Relaxed structures from a DFT study of these cases:
- solid Hf(C11H19O2)4 (C11H19O2 has SMILES CC(C)C(=O)C=C([O-])CC(C)(C)C); molecular crystal, 2 formula units per primitive cell
- gaseous Hf(C11H19O2)4 (C11H19O2 has SMILES CC(C)C(=O)C=C([O-])CC(C)(C)C); 2 formula units per primitive cell

They can include metastable forms, forms that only their symmetry keeps from distorting, and reference structures, such as a clean host or a free molecule. Many lattices were held, and may come from another functional.

The crystal (Hf(C11H19O2)4), relaxed in rev-vdW-DF2 with the lattice free:
{"group": "C2/c", "cell": {"a": 14.044, "b": 17.237, "c": 19.321, "beta": 104.71}, "sites": [["C", "8f", 0.0031, 0.0743, 0.1302], ["C", "8f", 0.0059, 0.4474, 0.3935], ["C", "8f", 0.0262, 0.2223, 0.5998], ["C", "8f", 0.0504, 0.3862, 0.3547], ["C", "8f", 0.0552, 0.4958, 0.6612], ["C", "8f", 0.0575, 0.4092, 0.0622], ["C", "8f", 0.0679, 0.1365, 0.1317], ["C", "8f", 0.0774, 0.0797, 0.3391], ["C", "8f", 0.1338, 0.2206, 0.5955], ["C", "8f", 0.1393, 0.1838, 0.5244], ["C", "8f", 0.1408, 0.0406, 0.7926], ["C", "8f", 0.1438, 0.1324, 0.0887], ["C", "8f", 0.1522, 0.3859, 0.3608], ["C", "8f", 0.1587, 0.019, 0.3539], ["C", "8f", 0.1744, 0.3036, 0.6004], ["C", "8f", 0.1745, 0.0218, 0.9261], ["C", "8f", 0.1814, 0.3706, 0.9177], ["C", "8f", 0.1918, 0.171, 0.66], ["C", "8f", 0.1979, 0.3289, 0.3289], ["C", "8f", 0.2197, 0.3867, 0.7989], ["C", "8f", 0.239, 0.2565, 0.86], ["C", "8f", 0.2494, 0.3447, 0.8713], ["H", "8f", 0.0042, 0.163, 0.9015], ["H", "8f", 0.0092, 0.4658, 0.6914], ["H", "8f", 0.0093, 0.0241, 0.0973], ["H", "8f", 0.0139, 0.3696, 0.0214], ["H", "8f", 0.0196, 0.2503, 0.6497], ["H", "8f", 0.02, 0.2549, 0.9456], ["H", "8f", 0.0668, 0.4794, 0.4295], ["H", "8f", 0.0766, 0.0774, 0.793], ["H", "8f", 0.0891, 0.4515, 0.634], ["H", "8f", 0.0904, 0.4538, 0.0346], ["H", "8f", 0.0972, 0.2186, 0.4788], ["H", "8f", 0.104, 0.3571, 0.891], ["H", "8f", 0.1076, 0.1248, 0.5187], ["H", "8f", 0.1105, 0.0576, 0.9289], ["H", "8f", 0.114, 0.4729, 0.1998], ["H", "8f", 0.1169, 0.3751, 0.0973], ["H", "8f", 0.119, 0.171, 0.0416], ["H", "8f", 0.1273, 0.0116, 0.7402], ["H", "8f", 0.1306, 0.339, 0.5559], ["H", "8f", 0.1425, 0.373, 0.7715], ["H", "8f", 0.1442, 0.0729, 0.0677], ["H", "8f", 0.1618, 0.2417, 0.8334], ["H", "8f", 0.1639, 0.1109, 0.6524], ["H", "8f", 0.1715, 0.3309, 0.6513], ["H", "8f", 0.1762, 0.1941, 0.7092], ["H", "8f", 0.187, 0.4336, 0.9276], ["H", "8f", 0.1885, 0.0199, 0.4708], ["H", "8f", 0.1977, 0.4306, 0.3933], ["H", "8f", 0.2, 0.3409, 0.9701], ["H", "8f", 0.2055, 0.0788, 0.7993], ["H", "8f", 0.2131, 0.265, 0.1728], ["H", "8f", 0.2158, 0.1797, 0.52], ["H", "8f", 0.225, 0.4502, 0.8061], ["H", "8f", 0.226, 0.0517, 0.3529], ["H", "8f", 0.2334, 0.1309, 0.2362], ["H", "8f", 0.2381, 0.0611, 0.9342], ["H", "8f", 0.2415, 0.2741, 0.088], ["H", "8f", 0.2484, 0.1952, 0.4024], ["Hf", "4e", 0, 0.2367, 0.25], ["O", "8f", 0.0099, 0.3372, 0.1825], ["O", "8f", 0.0632, 0.2003, 0.1652], ["O", "8f", 0.0889, 0.1356, 0.2983], ["O", "8f", 0.151, 0.273, 0.291]]}

A free molecule (44 C, 76 H, 1 Hf and 8 O atoms), relaxed in rev-vdW-DF2:
129
pbc="F F F"
H -1.546 -1.78 -3.774
H -3.294 -1.893 2.318
H 2.341 4.164 -1.593
H 3.686 0.409 3.407
H -2.944 0.603 -4.542
H -4.662 0.205 -4.279
H -3.486 -1.095 -4.547
H -4.166 -1.272 -0.812
H -4.123 -2.238 -2.313
H -5.38 -0.992 -2.092
H -1.68 -4.112 3.15
H -2.292 -5.483 2.186
H -3.337 -4.083 2.493
H -2.285 -3.624 -1.13
H -3.698 -3.698 -0.041
H -2.736 -5.167 -0.351
H 6.09 1.667 -0.619
H 4.757 0.623 -0.042
H 4.911 2.287 0.57
H 3.722 1.603 -3.565
H 4.03 0.215 -2.488
H 5.389 1.243 -3.036
H 2.513 4.863 3.208
H 1.504 4.128 1.926
H 3.271 3.923 1.893
H 0.917 1.917 4.961
H 0.103 2.922 3.732
H 1.114 3.692 4.993
H -0.026 -4.608 -2.608
H 0.414 -3.63 -1.177
H 1.305 -5.133 -1.542
H 3.502 -3.819 -1.505
H 3.701 -2.378 -2.536
H 2.605 -2.316 -1.132
H 3.104 -3.801 -4.58
H 1.605 -4.769 -4.578
H 2.951 -5.204 -3.493
H -5.144 0.684 1.052
H -3.649 1.175 0.204
H -4.971 2.35 0.438
H -3.322 3.957 1.559
H -2.342 3.41 2.945
H -1.997 2.778 1.315
H -4.495 2.745 4.161
H -5.676 1.68 3.353
H -5.411 3.338 2.752
H -2.215 6.322 -1.871
H -2.58 5.775 -3.527
H -0.956 6.399 -3.133
H -3.087 4.071 -1.089
H -2.286 2.565 -1.593
H -3.3 3.477 -2.758
H 0.186 4.242 -3.939
H -1.435 3.706 -4.454
H -0.445 2.663 -3.401
H 4.639 -4.483 2.6
H 3.469 -5.1 3.794
H 4.505 -3.706 4.201
H 2.697 -4.367 0.972
H 1.303 -3.31 1.298
H 1.51 -4.835 2.219
H 2.478 -2.22 4.741
H 1.479 -3.672 4.467
H 1.107 -2.16 3.601
H 0.473 -2.674 -4.357
H 1.86 -1.615 -3.996
H -3.914 0.063 3.321
H -2.542 1.098 3.79
H 0.38 5.323 -1.457
H -0.846 4.746 -0.298
H 4.397 -1.697 2.895
H 4.046 -2.318 1.261
H -3.663 0.797 -2.116
H -0.772 -4.163 0.781
H 4.411 3.174 -1.734
H 3.147 2.561 4.009
O 0.839 -0.821 -1.675
O -1.185 0.559 1.571
O -0.154 2.204 -0.594
O 1.762 -0.984 1.078
O -1.585 0.169 -1.078
O -0.553 -1.791 0.435
O 2.249 0.98 -0.65
O 1.108 1.568 1.66
C -1.134 -1.282 -2.898
C -2.441 -1.431 1.822
C 1.877 3.247 -1.229
C 2.889 0.37 2.664
C 0.234 -1.423 -2.639
C -2.203 -0.071 2.046
C 0.499 3.243 -0.987
C 2.697 -0.818 1.949
C -1.965 -0.433 -2.141
C -1.561 -2.243 1.079
C 2.68 2.101 -1.078
C 2.06 1.497 2.505
C -3.63 -0.115 -4.067
C -4.323 -1.236 -1.9
C -2.3 -4.386 2.282
C -2.677 -4.076 -0.207
C 5.03 1.651 -0.322
C 4.333 1.247 -2.721
C 2.394 3.983 2.557
C 1.02 2.816 4.333
C 0.818 -4.251 -1.992
C 2.971 -2.958 -1.945
C 2.402 -4.358 -3.937
C -4.428 1.512 0.905
C -2.802 3.086 1.996
C -4.911 2.455 3.182
C -1.8 5.802 -2.749
C -2.577 3.569 -1.929
C -0.722 3.708 -3.613
C 3.931 -4.184 3.39
C 2.039 -3.978 1.766
C 1.928 -2.793 3.976
C 1.097 -2.274 -3.54
C -3.13 0.731 2.928
C -0.31 4.493 -1.232
C 3.585 -2.008 2.218
C -3.411 -0.184 -2.553
C -1.772 -3.75 0.993
C 4.146 2.134 -1.479
C 2.238 2.712 3.401
C 1.824 -3.457 -2.837
C -3.808 1.951 2.24
C -1.355 4.378 -2.384
C 2.855 -3.239 2.835
Hf 0.309 0.235 0.093
